Relaxed structures: R-3m B6P(10-11) on P-4m2 InGaAs2(112) [zincblende (110)]

2 cells of B6P(10-11) on 1 of InGaAs2(112), with [1-210] along [1-10]; the film is strained by −2.2% and −3.2% in the plane and +1.0% along its normal. The learned potential PET-MAD placed the film on the substrate, for up to three pairs of terminations. DFT then relaxed up to 6 Å on each side of the interface, with the rest of the substrate held and the rest of the film rigid, and the same atoms of each slab alone.

The interface (22 As, 96 B, 11 Ga, 11 In and 16 P atoms), relaxed in r2SCAN+rVV10:
156
Lattice="5.8388 0 0 0 8.3214 0 0 0 56" pbc="T T F"
As 4.31 1.678 7.344
As 4.081 6.077 7.505
In 5.426 3.92 8.084
Ga 5.42 8.002 8.149
In 2.943 1.801 9.619
Ga 2.927 5.968 9.695
As 1.466 7.96 9.685
As 1.476 3.971 9.854
As 4.37 5.916 11.736
Ga 5.822 3.903 11.849
As 4.333 1.921 11.878
In 5.821 8.094 11.854
As 1.46 3.852 13.825
Ga 2.919 1.857 13.909
In 2.919 6.018 13.909
As 1.46 8.183 13.992
As 4.379 1.804 15.905
In 0 3.969 15.989
Ga 0 8.13 15.989
As 4.379 6.135 16.073
As 1.46 8.077 17.985
In 2.919 1.921 18.069
Ga 2.919 6.082 18.069
As 1.46 4.086 18.153
Ga 0 4.033 20.149
As 4.379 6.028 20.065
In 0 8.194 20.149
As 4.379 2.038 20.233
As 1.46 3.98 22.145
Ga 2.919 1.985 22.229
In 2.919 6.145 22.229
As 1.46 8.311 22.313
As 4.368 1.921 24.244
In 5.819 4.082 24.272
Ga 5.817 8.257 24.288
As 4.373 6.254 24.399
As 1.418 8.205 26.28
In 2.93 1.98 26.434
As 1.514 4.17 26.368
Ga 2.857 6.231 26.366
Ga 5.802 4.021 28.215
As 4.518 6.225 28.192
In 0.307 0.049 28.63
As 4.388 2.045 28.609
P 0.949 4.015 30.359
P 3.888 6.155 30.413
B 3.927 2.488 30.617
B 0.94 7.733 30.681
B 0.95 5.895 31.04
B 3.894 4.282 31.073
B 2.503 3.273 31.293
B 2.335 6.919 31.306
B 5.299 3.297 31.377
B 5.404 6.907 31.374
B 2.945 1.613 31.922
B 0.041 0.236 32.035
B 1.891 0.236 31.997
B 4.837 1.621 31.959
B 2.983 4.463 32.534
B 0.038 5.692 32.505
B 1.889 5.694 32.473
B 4.77 4.472 32.569
B 2.49 2.928 33.071
B 5.261 2.936 33.108
B 2.351 7.222 33.091
B 5.429 7.221 33.124
B 3.875 1.981 33.459
B 0.977 6.371 33.739
B 0.972 8.095 33.72
B 3.869 3.709 33.871
P 0.963 3.057 34.178
P 3.881 7.274 34.194
P 3.881 0.929 35.059
P 0.969 5.101 35.126
B 0.964 0.167 35.472
B 3.883 4.327 35.472
B 0.963 1.932 35.685
B 3.882 6.093 35.685
B 2.33 1.017 36.158
B 5.442 1.002 36.154
B 2.523 5.162 36.154
B 5.249 5.178 36.158
B 2.97 3.702 36.969
B 4.792 3.705 36.966
B 0.05 7.863 36.969
B 1.873 7.866 36.966
B 0.048 2.448 37.092
B 1.871 2.451 37.093
B 2.968 6.608 37.092
B 4.791 6.611 37.093
B 2.323 0.988 37.906
B 5.434 0.976 37.904
B 2.514 5.137 37.904
B 5.243 5.149 37.906
B 0.962 0.06 38.376
B 3.881 4.221 38.376
B 0.96 1.826 38.589
B 3.879 5.987 38.589
P 3.881 1.068 38.969
P 0.962 5.229 38.969
P 3.88 3.073 39.877
P 0.961 7.234 39.877
B 0.964 2.32 40.259
B 3.883 6.48 40.259
B 0.963 4.085 40.472
B 3.882 8.245 40.472
B 2.33 3.17 40.945
B 5.442 3.155 40.941
B 2.523 7.315 40.941
B 5.249 7.331 40.945
B 0.05 1.695 41.755
B 1.873 1.697 41.753
B 2.97 5.855 41.755
B 4.792 5.858 41.753
B 2.968 0.44 41.878
B 4.791 0.443 41.88
B 0.048 4.601 41.878
B 1.871 4.604 41.88
B 2.323 3.141 42.693
B 5.434 3.129 42.691
B 2.514 7.29 42.691
B 5.243 7.302 42.693
B 0.962 2.213 43.163
B 3.881 6.374 43.163
B 0.96 3.979 43.375
B 3.879 8.14 43.375
P 3.881 3.221 43.756
P 0.962 7.382 43.756
P 0.962 1.064 44.651
P 3.881 5.225 44.651
B 3.88 0.321 45.06
B 0.96 4.482 45.06
B 3.88 2.068 45.259
B 0.961 6.229 45.259
B 2.495 1.155 45.728
B 5.268 1.155 45.728
B 2.349 5.316 45.728
B 5.414 5.315 45.728
B 2.911 2.593 46.624
B 4.849 2.593 46.625
B 0.066 3.871 46.556
B 1.856 3.871 46.553
B 1.93 6.754 46.625
B 5.83 6.754 46.624
B 2.985 8.032 46.556
B 4.775 8.031 46.553
B 2.424 1.135 47.534
B 5.339 1.137 47.535
B 2.42 5.298 47.535
B 5.344 5.296 47.534
B 3.883 0.388 47.858
B 0.963 4.548 47.858
B 3.879 2.104 47.988
B 0.96 6.264 47.988
P 0.964 0.608 48.691
P 3.884 4.769 48.691

The strained slab of R-3m B6P(10-11) alone (96 B and 16 P atoms), relaxed in r2SCAN+rVV10:
112
Lattice="5.8388 0 0 0 8.3214 0 0 0 32" pbc="T T F"
P 0.961 2.055 6.705
P 3.881 8.102 6.697
B 0.961 6.745 7.428
B 3.881 1.664 7.516
B 3.881 3.427 7.457
B 0.961 0.179 7.556
B 2.42 2.711 7.823
B 5.342 2.711 7.822
B 2.421 7.474 7.832
B 5.341 7.474 7.833
B 1.931 5.78 8.496
B 5.83 5.781 8.496
B 2.941 4.379 8.567
B 4.82 4.379 8.567
B 2.958 1.518 8.993
B 4.804 1.518 8.993
B 0.071 0.31 9.063
B 1.851 0.31 9.063
B 2.491 3.043 9.629
B 5.271 3.043 9.628
B 2.356 7.101 9.62
B 5.406 7.101 9.621
B 0.962 6.147 10.004
B 3.882 2.206 10.239
B 3.882 3.916 10.251
B 0.962 7.867 10.375
P 0.961 3.103 10.718
P 3.88 7.22 10.71
P 3.883 0.94 11.636
P 0.964 5.081 11.586
B 0.963 0.162 11.993
B 3.882 4.322 11.993
B 0.962 1.927 12.207
B 3.881 6.088 12.207
B 2.329 1.012 12.68
B 5.441 0.997 12.676
B 2.522 5.157 12.676
B 5.248 5.173 12.68
B 2.969 3.698 13.49
B 4.791 3.7 13.488
B 0.049 7.858 13.49
B 1.872 7.861 13.488
B 0.047 2.443 13.613
B 1.871 2.446 13.614
B 2.966 6.604 13.613
B 4.79 6.607 13.614
B 2.322 0.983 14.428
B 5.433 0.971 14.426
B 2.514 5.132 14.426
B 5.242 5.144 14.428
B 0.961 0.055 14.898
B 3.88 4.216 14.898
B 0.959 1.821 15.11
B 3.878 5.982 15.11
P 3.88 1.063 15.491
P 0.961 5.224 15.491
P 3.879 3.068 16.399
P 0.96 7.229 16.399
B 0.963 2.315 16.78
B 3.882 6.475 16.78
B 0.962 4.08 16.994
B 3.881 8.241 16.994
B 5.441 3.15 17.463
B 2.329 3.165 17.467
B 2.522 7.31 17.463
B 5.248 7.326 17.467
B 0.049 1.69 18.277
B 1.872 1.692 18.275
B 2.969 5.851 18.277
B 4.791 5.853 18.275
B 2.966 0.435 18.4
B 4.79 0.438 18.401
B 0.047 4.596 18.4
B 1.871 4.599 18.401
B 2.322 3.136 19.215
B 5.433 3.124 19.212
B 2.514 7.285 19.212
B 5.242 7.297 19.215
B 0.961 2.208 19.685
B 3.88 6.369 19.685
B 0.959 3.974 19.897
B 3.878 8.135 19.897
P 3.88 3.216 20.278
P 0.961 7.377 20.278
P 0.961 1.059 21.172
P 3.88 5.22 21.172
B 3.879 0.316 21.582
B 0.959 4.477 21.582
B 3.879 2.064 21.78
B 0.96 6.224 21.78
B 2.494 1.15 22.25
B 5.267 1.151 22.25
B 2.348 5.311 22.25
B 5.413 5.311 22.25
B 2.91 2.588 23.146
B 4.848 2.588 23.147
B 0.065 3.866 23.078
B 1.855 3.866 23.075
B 1.929 6.749 23.147
B 5.83 6.749 23.146
B 2.984 8.027 23.078
B 4.774 8.027 23.075
B 2.423 1.131 24.055
B 5.338 1.132 24.057
B 2.419 5.293 24.057
B 5.343 5.291 24.055
B 3.882 0.383 24.38
B 0.962 4.544 24.38
B 3.878 2.099 24.509
B 0.959 6.26 24.509
P 0.963 0.603 25.213
P 3.882 4.764 25.213
